Relaxed structures from a DFT study of these cases:
- a top Hf atom (originally bonded to 6 O) carrying 2 HCOO (the surface has 2 H on its O atoms) on bare monoclinic HfO2(-111)
- a top Hf atom (originally bonded to 6 O) carrying 1 HCOO (the surface has 1 H on its O atoms) on bare monoclinic HfO2(-111)
- the reaction Hf(HCOO)* + HCOOH(g) → Hf(HCOO)2* + H* (on O) at a top Hf atom (originally bonded to 6 O) on bare monoclinic HfO2(-111)

They can include metastable forms and reference structures, such as a clean host or a free molecule. Learned potentials proposed many of the starting structures, and made any amorphous part.

A slab (C2H4Hf36O76), relaxed in r2SCAN+rVV10 with the first 36 atoms held:
118
Lattice="11.8704 0 0 -4.9449 11.0328 0 0 0 27.5" pbc="T T F"
O 7.925 3.174 6
O 2.319 6.852 6
O -3.286 10.529 6
O 10.59 0.415 6.448
O 4.985 4.093 6.448
O -0.62 7.771 6.448
O 4.385 0.5 6.553
O -1.22 4.177 6.553
O 5.045 7.855 6.553
O 8.164 0.628 6.949
Hf 9.442 2.306 6.904
O 2.559 4.306 6.949
Hf 3.837 5.984 6.904
O -3.046 7.983 6.949
Hf -1.768 9.662 6.904
O 1.771 1.988 7.136
O 8.036 5.665 7.136
O 2.431 9.343 7.136
Hf 3.791 2.556 7.16
Hf -1.815 6.234 7.16
Hf 4.451 9.911 7.16
Hf 6.25 0.095 7.445
Hf 0.579 0.316 7.425
Hf 0.645 3.773 7.445
Hf 6.844 3.994 7.425
Hf 6.91 7.45 7.445
Hf 1.239 7.671 7.425
O 5.826 2.099 7.943
O 0.221 5.776 7.943
O 6.486 9.454 7.943
O -0.571 2.208 8.154
O 5.695 5.886 8.154
O 0.089 9.564 8.154
O 8.513 3.061 8.492
O 2.908 6.738 8.492
O -2.697 10.416 8.492
O 3.738 2.894 9.117
O -1.876 6.562 9.137
O 4.389 10.253 9.134
O 6.641 0.161 9.499
O 1.018 3.859 9.503
O 7.309 7.536 9.502
O 0.225 0.27 9.736
O 6.491 3.942 9.742
O 0.901 7.637 9.721
Hf 5.51 2.017 10.038
Hf 6.146 9.386 10.027
Hf -0.144 5.715 10.057
O 4.225 0.424 10.208
O 4.877 7.79 10.166
Hf -0.299 2.264 10.316
O -1.396 4.105 10.251
Hf 5.998 5.928 10.267
Hf 0.368 9.594 10.274
Hf 8.519 3.505 10.531
Hf 2.948 7.217 10.467
O -1.575 9.039 10.549
Hf -2.675 10.878 10.456
O 9.645 1.665 10.56
O 4.055 5.358 10.578
Hf 2.774 3.777 10.698
Hf 8.369 0.11 10.764
Hf -2.811 7.425 10.779
O 1.769 1.833 11.023
O 8.029 5.503 11.069
O 2.429 9.193 11.072
O 1.639 5.622 11.244
O 7.215 1.899 11.287
O -3.983 9.286 11.283
O 4.468 2.859 11.596
O 5.17 10.232 11.642
O -1.059 6.619 11.652
O 6.017 6.477 12.262
O 0.39 9.995 12.324
O -0.243 2.677 12.355
O 8.827 3.491 12.641
O 3.233 7.271 12.595
O -2.354 10.953 12.576
O 2.428 3.678 12.791
O 8.018 0.002 12.87
O -3.164 7.39 12.861
Hf 1.462 1.729 13.184
Hf 2.164 9.067 13.234
Hf 7.638 5.429 13.301
Hf 1.987 5.684 13.29
Hf -3.6 9.352 13.335
O 6.399 3.794 13.419
Hf 7.628 1.992 13.506
Hf 4.446 3.229 13.548
O 0.27 0.113 13.599
Hf 5.159 10.583 13.604
O 5.623 1.453 13.739
O 0.101 5.1 13.69
Hf -1.122 6.915 13.741
O 0.929 7.491 13.677
Hf -0.606 10.866 13.803
Hf 5.089 7.148 13.877
O 6.389 8.829 13.912
Hf -1.299 3.535 13.971
O 9.716 1.507 14.086
O -2.368 5.359 14.105
O 3.849 5.284 14.195
O -1.73 9.059 14.246
O 3.228 1.672 14.309
O 3.922 9.025 14.327
O 0.459 2.566 14.813
O 6.567 6.225 14.764
O 1.033 9.992 14.858
O 8.24 3.239 15.375
H 1.548 10.601 15.408
O 7.495 1.21 15.699
H 0.765 2.823 15.683
O -0.837 6.541 15.873
O -1.031 4.289 16.087
C 7.958 2.285 16.155
C -0.929 5.463 16.522
H 8.123 2.404 17.234
H -0.9 5.57 17.619

A slab (C2H4Hf36O76), relaxed in r2SCAN+rVV10 with the first 36 atoms held:
118
Lattice="11.8704 0 0 -4.9449 11.0328 0 0 0 27.5" pbc="T T F"
O 7.925 3.174 6
O 2.319 6.852 6
O -3.286 10.529 6
O 10.59 0.415 6.448
O 4.985 4.093 6.448
O -0.62 7.771 6.448
O 4.385 0.5 6.553
O -1.22 4.177 6.553
O 5.045 7.855 6.553
O 8.164 0.628 6.949
Hf 9.442 2.306 6.904
O 2.559 4.306 6.949
Hf 3.837 5.984 6.904
O -3.046 7.983 6.949
Hf -1.768 9.662 6.904
O 1.771 1.988 7.136
O 8.036 5.665 7.136
O 2.431 9.343 7.136
Hf 3.791 2.556 7.16
Hf -1.815 6.234 7.16
Hf 4.451 9.911 7.16
Hf 6.25 0.095 7.445
Hf 0.579 0.316 7.425
Hf 0.645 3.773 7.445
Hf 6.844 3.994 7.425
Hf 6.91 7.45 7.445
Hf 1.239 7.671 7.425
O 5.826 2.099 7.943
O 0.221 5.776 7.943
O 6.486 9.454 7.943
O -0.571 2.208 8.154
O 5.695 5.886 8.154
O 0.089 9.564 8.154
O 8.513 3.061 8.492
O 2.908 6.738 8.492
O -2.697 10.416 8.492
O 3.734 2.885 9.12
O -1.877 6.554 9.136
O 4.386 10.251 9.135
O 6.638 0.16 9.5
O 1.019 3.856 9.505
O 7.308 7.533 9.502
O 0.225 0.272 9.736
O 6.492 3.941 9.739
O 0.901 7.634 9.719
Hf 5.513 2.016 10.041
Hf 6.143 9.388 10.027
Hf -0.14 5.712 10.054
O 4.223 0.427 10.223
O 4.883 7.787 10.182
Hf -0.301 2.265 10.328
O -1.392 4.104 10.262
Hf 5.999 5.923 10.268
Hf 0.366 9.591 10.27
Hf 8.521 3.501 10.532
Hf 2.949 7.211 10.464
O -1.581 9.04 10.541
Hf -2.679 10.879 10.456
O 9.644 1.661 10.556
O 4.051 5.358 10.563
Hf 2.775 3.774 10.703
Hf 8.365 0.111 10.768
Hf -2.814 7.425 10.773
O 1.763 1.833 11.036
O 8.03 5.498 11.073
O 2.435 9.189 11.065
O 1.639 5.616 11.245
O 7.22 1.902 11.286
O -3.987 9.289 11.28
O 4.487 2.889 11.597
O -1.048 6.634 11.642
O 5.166 10.235 11.642
O 6.005 6.419 12.276
O 0.39 9.967 12.312
O -0.266 2.655 12.379
O 8.822 3.491 12.646
O 3.227 7.263 12.59
O -2.365 10.947 12.581
O 2.428 3.666 12.797
O -3.172 7.386 12.846
O 3.057 11.017 12.876
Hf 1.443 1.727 13.198
Hf 2.171 9.058 13.221
Hf 7.644 5.414 13.315
Hf 1.986 5.671 13.292
Hf -3.607 9.342 13.334
Hf 7.636 1.984 13.532
O 6.416 3.764 13.537
O 0.265 0.1 13.622
O 5.618 1.402 13.646
Hf 4.451 3.202 13.555
Hf 5.153 10.56 13.607
O 0.097 5.09 13.677
Hf -1.117 6.924 13.717
O 0.95 7.475 13.716
Hf -0.615 10.862 13.776
Hf 5.086 7.123 13.884
O 6.384 8.806 13.893
Hf -1.319 3.543 14.016
O 9.688 1.467 14.1
O -2.351 5.392 14.104
O 3.847 5.275 14.201
O -1.739 9.043 14.248
O 3.227 1.672 14.316
O 3.921 8.998 14.327
O 0.435 2.556 14.837
O 6.579 6.226 14.774
O 0.969 9.94 14.862
O 8.533 3.376 15.337
H 0.731 9.236 15.477
O 7.347 1.584 15.735
H 0.764 2.851 15.688
O -0.772 6.624 15.858
C 8.031 2.545 16.15
O -0.917 4.375 16.116
C -0.803 5.552 16.529
H 8.193 2.684 17.227
H -0.702 5.678 17.619

A slab (C2H4Hf36O76), relaxed in r2SCAN+rVV10 with the first 36 atoms held:
118
Lattice="11.8704 0 0 -4.9449 11.0328 0 0 0 27.5" pbc="T T F"
O 7.925 3.174 6
O 2.319 6.852 6
O -3.286 10.529 6
O 10.59 0.415 6.448
O 4.985 4.093 6.448
O -0.62 7.771 6.448
O 4.385 0.5 6.553
O -1.22 4.177 6.553
O 5.045 7.855 6.553
O 8.164 0.628 6.949
Hf 9.442 2.306 6.904
O 2.559 4.306 6.949
Hf 3.837 5.984 6.904
O -3.046 7.983 6.949
Hf -1.768 9.662 6.904
O 1.771 1.988 7.136
O 8.036 5.665 7.136
O 2.431 9.343 7.136
Hf 3.791 2.556 7.16
Hf -1.815 6.234 7.16
Hf 4.451 9.911 7.16
Hf 6.25 0.095 7.445
Hf 0.579 0.316 7.425
Hf 0.645 3.773 7.445
Hf 6.844 3.994 7.425
Hf 6.91 7.45 7.445
Hf 1.239 7.671 7.425
O 5.826 2.099 7.943
O 0.221 5.776 7.943
O 6.486 9.454 7.943
O -0.571 2.208 8.154
O 5.695 5.886 8.154
O 0.089 9.564 8.154
O 8.513 3.061 8.492
O 2.908 6.738 8.492
O -2.697 10.416 8.492
O 3.737 2.89 9.12
O -1.879 6.553 9.134
O 4.39 10.252 9.132
O 6.637 0.163 9.499
O 1.019 3.855 9.507
O 7.311 7.532 9.5
O 0.226 0.272 9.741
O 6.496 3.943 9.737
O 0.896 7.632 9.718
Hf 5.509 2.02 10.037
Hf 6.149 9.384 10.026
Hf -0.14 5.714 10.056
O 4.221 0.43 10.213
O 4.884 7.787 10.173
Hf -0.298 2.267 10.34
O -1.39 4.101 10.267
Hf 6.001 5.923 10.269
Hf 0.365 9.591 10.269
Hf 8.528 3.506 10.531
Hf 2.952 7.21 10.461
O -1.581 9.043 10.543
Hf -2.679 10.882 10.457
O 9.643 1.666 10.567
O 4.057 5.355 10.567
Hf 2.776 3.773 10.706
Hf 8.368 0.104 10.752
Hf -2.809 7.425 10.773
O 1.765 1.836 11.038
O 8.036 5.496 11.073
O 2.432 9.183 11.052
O 1.646 5.616 11.236
O 7.228 1.914 11.271
O -3.986 9.283 11.284
O 4.489 2.882 11.603
O -1.061 6.628 11.636
O 5.165 10.23 11.635
O 6.017 6.438 12.27
O 0.392 9.989 12.303
O -0.27 2.64 12.391
O 3.235 7.262 12.584
O -2.372 10.955 12.579
O 8.832 3.525 12.706
O 2.426 3.669 12.799
O 3.037 11.002 12.848
O -3.163 7.376 12.858
Hf 1.441 1.732 13.205
Hf 2.166 9.056 13.208
Hf 7.663 5.433 13.314
Hf 1.983 5.676 13.281
Hf -3.61 9.348 13.335
Hf 7.633 1.966 13.469
O 6.433 3.782 13.503
O 0.261 0.102 13.633
Hf 4.465 3.213 13.562
O 0.076 5.104 13.624
Hf 5.15 10.559 13.598
O 5.633 1.404 13.676
Hf -1.13 6.921 13.732
O 0.939 7.479 13.653
Hf -0.618 10.866 13.776
Hf 5.089 7.123 13.88
O 6.383 8.806 13.893
O 9.643 1.461 14.051
Hf -1.287 3.557 14.075
O 3.85 5.277 14.192
O -2.363 5.391 14.232
O -1.744 9.06 14.235
O 3.236 1.677 14.309
O 3.917 9.004 14.317
O 6.577 6.22 14.771
O 0.438 2.552 14.863
O 0.96 9.923 14.862
H 0.691 9.2 15.443
O 7.448 2.116 15.605
H 0.77 2.934 15.68
O -0.645 6.842 15.827
O 9.33 3.285 15.895
O -0.397 4.628 16.182
C 8.34 2.663 16.315
C -0.379 5.814 16.536
H 8.211 2.586 17.404
H -0.09 6.037 17.577

A slab (C2H4Hf36O76), relaxed in r2SCAN+rVV10 with the first 36 atoms held:
118
Lattice="11.8704 0 0 -4.9449 11.0328 0 0 0 27.5" pbc="T T F"
O 7.925 3.174 6
O 2.319 6.852 6
O -3.286 10.529 6
O 10.59 0.415 6.448
O 4.985 4.093 6.448
O -0.62 7.771 6.448
O 4.385 0.5 6.553
O -1.22 4.177 6.553
O 5.045 7.855 6.553
O 8.164 0.628 6.949
Hf 9.442 2.306 6.904
O 2.559 4.306 6.949
Hf 3.837 5.984 6.904
O -3.046 7.983 6.949
Hf -1.768 9.662 6.904
O 1.771 1.988 7.136
O 8.036 5.665 7.136
O 2.431 9.343 7.136
Hf 3.791 2.556 7.16
Hf -1.815 6.234 7.16
Hf 4.451 9.911 7.16
Hf 6.25 0.095 7.445
Hf 0.579 0.316 7.425
Hf 0.645 3.773 7.445
Hf 6.844 3.994 7.425
Hf 6.91 7.45 7.445
Hf 1.239 7.671 7.425
O 5.826 2.099 7.943
O 0.221 5.776 7.943
O 6.486 9.454 7.943
O -0.571 2.208 8.154
O 5.695 5.886 8.154
O 0.089 9.564 8.154
O 8.513 3.061 8.492
O 2.908 6.738 8.492
O -2.697 10.416 8.492
O 3.733 2.904 9.125
O -1.873 6.562 9.118
O 4.392 10.262 9.133
O 6.647 0.181 9.503
O 1.029 3.847 9.505
O 7.293 7.539 9.494
O 0.238 0.286 9.726
O 6.492 3.949 9.731
O 0.88 7.622 9.738
Hf 5.495 2.03 10.03
Hf -0.094 5.694 10.044
Hf 6.133 9.387 10.017
O 4.228 0.422 10.175
O -1.385 4.095 10.238
O 4.868 7.793 10.192
Hf -0.299 2.253 10.309
Hf 5.962 5.944 10.289
Hf 0.4 9.601 10.292
Hf 8.525 3.502 10.478
Hf 2.905 7.207 10.515
Hf -2.653 10.885 10.458
O 9.641 1.676 10.576
O 4.052 5.354 10.569
O -1.553 9.03 10.586
Hf 2.765 3.809 10.749
Hf -2.834 7.456 10.697
Hf 8.35 0.087 10.781
O 1.787 1.834 11.045
O 8.019 5.503 11.045
O 2.439 9.19 11.06
O 7.232 1.939 11.298
O 1.619 5.597 11.294
O -3.983 9.308 11.257
O 4.478 2.849 11.606
O -1.157 6.523 11.588
O 5.207 10.277 11.619
O 6.033 6.484 12.309
O 0.445 10.123 12.294
O -0.216 2.648 12.381
O 8.878 3.6 12.635
O 3.273 7.218 12.593
O -2.348 10.949 12.579
O 2.432 3.685 12.843
O -3.187 7.385 12.782
O 8.017 0.02 12.86
Hf 1.555 1.709 13.161
Hf 7.702 5.445 13.175
O 0.794 7.485 13.312
Hf -3.592 9.36 13.315
O 6.488 3.833 13.388
Hf 2.096 9.083 13.417
Hf 7.653 2.009 13.457
Hf -1.15 6.945 13.528
Hf 4.507 3.219 13.552
Hf 2.026 5.685 13.555
Hf 5.21 10.62 13.564
O 0.322 0.152 13.725
O 0.02 5.158 13.813
O 5.735 1.48 13.893
Hf -1.314 3.567 13.872
Hf 4.914 7.198 13.869
O 6.421 8.788 13.869
Hf -0.482 10.829 13.876
O 9.676 1.548 14.043
O 4.146 5.169 14.042
O -2.399 5.43 14.24
O -1.735 8.972 14.198
O 4.025 9.141 14.246
O 3.274 1.662 14.317
O 0.976 9.896 14.817
O 0.617 2.739 14.929
O 6.591 6.243 14.882
O 2.765 7.106 14.999
H 6.344 5.49 15.43
O 7.865 2.844 15.509
O 1.91 4.478 15.539
C 1.268 3.454 15.785
H 2.593 7.018 15.939
O 9.989 3.397 15.983
C 8.815 3.091 16.3
H 1.226 3.098 16.824
H 8.588 3.047 17.375
